Relaxed surfaces of BiNb3O16Na12 (R3m)

Miller indices refer to the conventional cell with roughly a = 13.1 Å, c = 8.1 Å. A slab's termination, or an adsorbate's site, needn't be the most stable one. Unless it was free, the lattice is the bulk crystal's, which may come from another functional.

A (02-21) slab (3 Bi, 36 Na, 9 Nb and 48 O atoms), relaxed in r2SCAN with the first 32 atoms held:
96
Lattice="9.2345 0 0 -0.0699 9.2343 0 0 0 26.7542" pbc="T T F"
O 3.633 3.596 12.027
O 5.596 5.574 12.027
Na 1.153 8.021 12.109
Na 3.492 1.042 12.207
Na 8.1 1.126 12.152
O 5.771 1.314 12.169
Na 1.079 3.403 12.219
Bi 5.83 3.379 12.243
O 7.894 3.454 12.169
O 1.509 5.67 12.156
Na 8.149 5.734 12.207
O 3.507 7.683 12.156
Na 5.77 8.13 12.219
Nb 3.373 5.817 12.266
O 1.146 1.05 12.557
O 8.124 8.08 12.557
O 3.526 5.666 14.13
O 5.771 3.437 14.308
Nb 1.269 1.184 14.421
Nb 7.99 7.956 14.421
Na 5.774 1.108 14.496
Na 8.1 3.453 14.496
Na 1.177 5.642 14.505
Na 3.532 8.015 14.505
O 3.135 1.045 14.559
O 1.146 3.047 14.57
Na 3.492 3.397 14.58
Na 5.794 5.716 14.58
O 8.143 6.091 14.559
O 6.126 8.065 14.57
O 8.352 0.876 14.727
O 0.979 8.193 14.666
O 0.918 0.947 7.472
O 6.224 1 7.516
Na 3.494 1.175 7.519
O 8.212 3.003 7.516
Na 1.192 3.501 7.494
Na 8.016 5.732 7.519
O 1.033 6.024 7.468
Na 5.672 8.016 7.494
O 3.149 8.155 7.468
O 8.225 8.309 7.472
Na 5.831 3.378 7.593
Na 3.401 5.789 7.553
Bi 1.108 8.065 7.725
Nb 8.062 1.164 7.852
O 3.521 3.485 7.934
O 5.706 5.687 7.934
O 8.105 1.121 9.686
Nb 3.374 3.373 9.799
Nb 5.818 5.835 9.799
O 1.102 8.071 9.758
Na 5.751 1.02 9.912
O 3.518 1.5 9.922
O 1.505 3.484 9.923
Na 8.189 3.476 9.912
Na 1.08 5.744 9.883
O 7.691 5.705 9.922
O 5.693 7.703 9.923
Na 3.429 8.111 9.883
O 5.596 3.611 10.029
Na 1.202 1.134 10.095
O 3.663 5.529 10.076
Na 8.04 8.024 10.095
O 1.046 0.925 16.633
O 8.248 8.181 16.633
Na 5.859 3.35 16.677
Na 3.468 5.723 16.7
Na 3.618 1.046 16.839
O 6.199 1.021 16.777
O 8.191 3.028 16.777
Na 8.146 5.609 16.839
O 1.159 5.898 16.789
O 3.275 8.03 16.789
Nb 8.062 1.163 16.908
Na 1.192 3.489 16.862
Bi 1.213 7.961 16.882
Na 5.685 8.016 16.862
O 3.539 3.388 16.993
O 5.803 5.67 16.993
O 8.207 1.02 18.762
Nb 3.539 3.371 18.852
Nb 5.821 5.67 18.852
O 1.146 8.028 18.931
Na 1.319 1.119 19.205
Na 5.874 1.086 19.218
O 3.68 1.522 19.2
Na 8.124 3.352 19.218
O 1.684 3.479 19.209
O 5.598 3.609 19.154
O 3.79 5.403 19.211
O 7.671 5.543 19.2
Na 1.256 5.7 19.218
O 5.698 7.524 19.209
Na 3.475 7.935 19.218
Na 8.055 7.906 19.205

A (11-20) slab (2 Bi, 24 Na, 6 Nb and 32 O atoms), relaxed in r2SCAN:
64
Lattice="7.9771 0 0 2.713 7.5872 0 0 0 27.9848" pbc="T T F"
Na 6.248 5.564 7.547
Na 3.396 3.602 7.575
O 4.834 2.054 7.799
O 7.187 3.664 7.825
Nb 6.156 2.626 8.93
Na 3.49 0.987 9.247
O 7.188 1.132 9.224
Na 8.609 4.633 9.249
O 4.685 4.749 9.242
O 7.213 6.493 9.252
Na 3.208 6.844 9.275
O 2.321 3.022 9.36
Na 0.778 1.856 10.706
O 4.79 2.309 10.735
O 7.007 3.771 10.739
Bi 5.994 5.763 10.725
O 4.778 7.448 10.734
Na 8.685 7.496 10.716
Nb 3.213 3.816 10.787
O 2.255 5.45 10.764
O 4.737 4.636 12.118
O 2.258 3.007 12.175
O 7.196 6.523 12.236
O 7.121 1.232 12.291
Na 3.269 0.92 12.417
Nb 6.041 2.746 12.439
Na 8.692 4.793 12.435
Na 3.308 6.737 12.402
O 4.795 2.087 13.683
O 7.097 3.705 13.669
Na 8.617 7.572 13.894
Na 8.66 1.932 13.952
Na 6.028 5.726 14.033
Na 3.272 3.779 14.091
O 2.163 5.881 14.302
O 4.465 7.499 14.316
Na 3.347 0.999 15.55
Nb 3.409 6.54 15.546
Na 5.941 2.943 15.583
Na 8.614 4.713 15.568
O 1.851 2.729 15.749
O 4.489 5.026 15.694
O 7.603 6.801 15.81
O 7.369 0.842 15.867
Nb 5.845 0.023 17.198
O 4.887 1.657 17.221
O 4.375 7.565 17.246
Bi 8.626 1.969 17.26
Na 3.339 3.702 17.268
O 7.41 3.654 17.25
Na 6.123 5.649 17.278
O 10.135 6.103 17.25
O 7.666 6.815 18.624
Na 3.264 0.84 18.736
O 7.317 0.956 18.743
O 1.868 2.699 18.733
Na 5.841 3.05 18.71
Na 8.835 4.78 18.738
O 4.556 4.925 18.761
Nb 3.524 6.419 19.055
O 2.202 5.848 20.186
O 4.555 7.458 20.16
Na 0.903 1.771 20.438
Na 8.741 7.395 20.409

A (12-32) slab (4 Bi, 48 Na, 12 Nb and 64 O atoms), relaxed in r2SCAN with the first 49 atoms held:
128
Lattice="9.2345 0 0 -4.5473 14.5677 0 0 0 27.4183" pbc="T T F"
O 3.646 2.102 11.487
O -3.324 11.76 11.693
O 1.119 4.647 11.779
Nb -1.104 4.34 11.929
Na 3.672 4.438 11.899
O 6.266 4.515 11.871
Na -0.995 11.686 11.867
Na 3.632 11.712 11.963
O 1.286 12.047 12.064
O -0.844 6.523 12.406
Nb 1.409 13.861 12.514
O 3.417 6.613 12.585
Na 5.836 6.645 12.649
Na -3.321 13.909 12.61
Bi 1.353 6.661 12.68
O 3.275 13.949 12.689
O -0.742 14.057 12.902
Nb 3.513 1.629 13.295
O 1.294 8.642 13.263
Na 3.623 8.826 13.307
O 1.649 1.478 13.401
Na 8.289 1.547 13.355
Na -0.985 8.888 13.386
O 5.736 1.326 13.452
O -0.952 3.893 13.745
O 5.903 8.77 13.715
O 3.666 3.354 14.016
Na -3.255 11.058 14.008
Na 5.934 3.797 14.107
Na 1.362 10.92 14.077
Na 1.317 3.703 14.155
O -0.901 11.364 14.16
O 3.716 10.86 14.414
O 1.294 5.95 14.62
O 1.189 13.405 14.706
Na 3.623 5.876 14.793
Na 3.742 13.196 14.825
O -2.899 13.273 14.798
Na -0.985 5.902 14.89
Nb -1.034 13.098 14.855
O 5.903 6.237 14.991
O 3.773 0.713 15.332
Nb 6.026 8.052 15.441
O 8.034 0.804 15.512
Na 1.296 8.1 15.536
Na 1.218 0.836 15.575
Bi 5.97 0.851 15.606
O -1.342 8.14 15.616
O 3.875 8.247 15.829
O 5.775 5.429 7.582
Na -1.191 5.862 7.585
Na 3.613 6.227 7.564
O 1.227 5.97 7.886
O 5.992 3.978 8.061
Na 1.308 8.191 8.255
Na 5.984 8.198 8.263
O 3.741 8.536 8.271
O -0.977 7.959 8.584
Na 3.779 3.311 8.658
Na 8.102 3.242 8.885
Na -0.913 10.273 8.9
O 1.72 10.424 8.922
O 5.665 10.498 8.858
O 1.216 3.384 9.077
Nb 3.561 10.18 9.175
Nb 1.358 5.155 9.542
O 3.802 12.25 9.479
O -1.246 12.409 9.534
Na 1.237 12.54 9.62
O 3.248 5.249 9.724
Na 5.771 5.307 9.798
Bi -3.29 12.403 9.778
O -0.813 5.342 9.956
O -3.386 14.401 10.205
Na 8.152 0.07 10.425
Nb -1.087 7.482 10.398
Na 3.52 0.01 10.457
O 1.114 7.195 10.536
Na 3.669 7.357 10.465
O 6.273 7.368 10.506
O 5.836 0.008 10.775
O 3.622 9.631 10.922
Na 1.315 2.173 11.014
O 8.226 2.623 11.148
O -0.946 9.224 11.086
Na 1.283 9.664 11.243
Na 5.915 2.245 11.276
Na 5.95 9.492 11.385
Na 8.227 3.008 16.137
O 5.916 2.83 16.164
Na 3.674 3.129 16.317
Na -0.842 10.337 16.322
O 1.654 10.307 16.301
Nb 3.539 10.386 16.288
O 1.336 2.959 16.445
O 5.847 10.104 16.431
O -0.894 12.702 16.655
Na 1.386 5.263 16.879
Na 5.925 5.121 17.001
O 3.775 12.103 16.981
Na 1.396 12.523 17.019
O 3.696 5.595 17.064
Na -3.25 12.697 17.073
O -0.95 5.086 17.169
O 5.897 0.15 17.532
O 5.856 7.602 17.705
Na 3.59 0.147 17.832
Na -0.815 7.362 17.832
O 1.638 7.368 17.818
Na 8.215 0.15 17.859
O 1.235 0.472 17.938
Nb 3.523 7.331 17.863
O 3.599 9.373 18.102
Nb 1.374 2.354 18.201
O -1.042 9.532 18.426
Na 5.909 2.197 18.533
O 3.228 2.355 18.55
Na 1.234 9.529 18.47
Bi 6.15 9.579 18.501
O -0.689 2.438 18.621
Nb -0.986 4.439 18.911
O 1.122 4.143 19.139
O 6.378 4.268 19.185
Na 3.766 4.441 19.2
O 3.796 6.759 19.612
O -0.809 6.001 19.911
Na 6.09 6.421 19.932
Na 1.424 6.279 19.973

A (13-41) slab (4 Bi, 48 Na, 12 Nb and 64 O atoms), relaxed in r2SCAN with the first 54 atoms held:
128
Lattice="9.2345 0 0 4.4774 14.6335 0 0 0 28.0915" pbc="T T F"
Na 1.177 2.806 11.846
O 3.563 10.409 11.763
Na 5.794 2.853 11.941
Bi 5.76 10.135 11.9
O 7.825 10.229 11.853
Na 10.243 10.166 11.884
O 8.143 3.216 12.039
O 5.526 12.286 12.387
Nb 7.99 5.029 12.497
O 10.673 12.336 12.54
Na 3.532 5.058 12.595
Na 8.079 12.381 12.609
O 6.126 5.085 12.672
Nb 12.538 12.442 12.691
O 10.213 5.177 12.805
O 12.671 14.247 13.175
Na 10.317 14.583 13.237
Na 5.704 7.27 13.321
Nb 10.434 7.365 13.274
Na 1.222 0.018 13.376
O 3.065 7.19 13.361
O 8.282 6.976 13.467
O 8.054 14.497 13.681
O 5.701 9.539 13.878
Na 8.11 2.058 14.042
Na 3.483 2.155 14.016
O 10.311 9.087 14.003
O 1.154 2.328 14.091
Na 3.422 9.415 14.123
Na 8.03 9.494 14.061
O 5.763 1.955 14.376
O 12.691 11.71 14.412
O 8.251 4.539 14.677
Na 5.696 4.295 14.798
Bi 10.448 4.264 14.813
O 3.277 4.359 14.766
Na 10.342 11.569 14.76
Na 5.724 11.616 14.855
O 8.073 11.978 14.953
O 10.213 6.415 15.301
Nb 7.92 13.791 15.411
Na 3.532 6.511 15.522
O 6.126 6.465 15.454
Na 12.697 13.821 15.509
Nb 7.99 6.571 15.605
O 6.056 13.848 15.586
O 10.143 13.939 15.718
O 8.124 8.376 16.089
Na 1.156 1.399 16.235
Nb 5.887 1.494 16.188
Na 5.77 8.712 16.15
O 7.753 1.319 16.274
Na 10.387 8.78 16.289
O 3.735 1.105 16.381
Na 5.427 11.799 7.552
O 12.582 11.713 7.91
Na 12.407 13.931 8.15
O 10.122 14.387 8.15
Na 7.896 14.27 8.291
O 5.636 13.754 8.525
Na 0.991 1.46 8.878
O 7.877 1.608 8.9
O 3.65 1.848 8.867
Na 5.454 8.829 9.017
Bi 5.828 1.521 9.092
O 3.366 9.159 9.14
O 5.554 3.549 9.546
Nb 12.31 10.914 9.533
O 1.518 3.57 9.601
Na 8.223 3.713 9.651
O 5.681 11.038 9.805
O 10.489 11.042 9.796
Na 8.224 11.057 9.818
Nb 3.366 3.579 9.911
O 3.585 5.419 10.167
Na 10.435 5.822 10.347
Na 10.226 13.211 10.343
Nb 5.721 13.252 10.347
Na 5.797 5.806 10.44
O 7.617 13.135 10.418
O 12.862 12.862 10.548
O 8.129 5.726 10.762
O 5.777 0.793 10.999
Na 3.348 7.923 11.022
O 1.142 0.345 11.062
O 5.74 8.189 11.108
Na 8.114 0.77 11.171
Na 8.049 7.966 11.282
Na 3.488 0.611 11.359
O 10.285 7.785 11.477
O 3.464 2.939 11.633
O 3.451 8.631 16.425
O 10.344 3.703 16.757
Na 3.398 10.936 16.839
Na 8.113 3.611 16.871
Na 8.073 10.814 16.94
O 5.803 3.208 16.976
O 10.321 11.092 17.017
Na 3.398 3.677 17.143
O 5.735 10.754 17.151
O 8.124 5.848 17.329
O 8.185 13.292 17.567
Na 5.799 5.891 17.728
O 12.437 13.055 17.726
Na 10.467 5.749 17.799
Na 5.604 12.988 17.819
Bi 10.361 13.024 17.767
O 3.589 6.142 17.919
Nb 3.4 8.009 18.177
O 1.387 0.539 18.317
O 5.817 0.537 18.317
Na 8.37 0.526 18.312
Na 8.176 7.859 18.473
O 10.773 7.981 18.506
O 5.535 8.079 18.517
Nb 3.207 0.661 18.574
Nb 5.803 10.071 18.885
O 3.508 2.407 19.002
Na 5.587 2.705 19.13
O 7.67 9.925 19.15
O 3.707 9.712 19.174
Na 10.184 10.084 19.201
O 10.311 12.35 19.736
Na 12.591 11.857 19.85
O 5.567 11.609 19.89
Na 7.829 12.206 19.981
O 7.956 14.453 20.175
Na 10.021 14.319 20.63
